Relaxed structures from a DFT study of the gas-phase silylation NbF5 + Si2H6 → Nb(SiH3)F4 + SiH3F

They can include metastable forms and fragments. Learned potentials proposed many of the starting structures.

A free molecule (4 F, 3 H, 1 Nb and 1 Si atoms, singlet), relaxed in ωB97X-D3(BJ):
9
pbc="F F F"
Nb 0.873 -0.806 -0.204
F 1.86 0.688 0.35
F 1.372 -1.837 1.238
F -0.542 -1.927 -0.692
F 1.562 -0.757 -1.913
Si -1.041 0.903 0.253
H -2.39 0.294 0.164
H -0.875 1.947 -0.793
H -0.82 1.494 1.598
